Relaxed crystal structures

Mn3FeRh2As3 (Amm2), relaxed in r2SCAN:
{"group": "Amm2", "cell": {"a": 3.683, "b": 11.231, "c": 6.446}, "sites": [["Mn", "2a", 0, 0, 0], ["Mn", "4d", 0, 0.2067, 0.4036], ["Fe", "2b", 0.5, 0, 0.3399], ["Rh", "4e", 0.5, 0.1293, 0.734], ["As", "2a", 0, 0, 0.5895], ["As", "4e", 0.5, 0.1648, 0.1115]]}

Nd2Mn3FeSi4 (P-4m2), relaxed in r2SCAN:
{"group": "P-4m2", "cell": {"a": 4.075, "c": 10.336}, "sites": [["Nd", "2g", 0, 0.5, 0.2575], ["Mn", "1a", 0, 0, 0], ["Mn", "1b", 0.5, 0.5, 0], ["Mn", "1c", 0.5, 0.5, 0.5], ["Fe", "1d", 0, 0, 0.5], ["Si", "2g", 0, 0.5, 0.6216], ["Si", "2g", 0, 0.5, 0.8622]]}
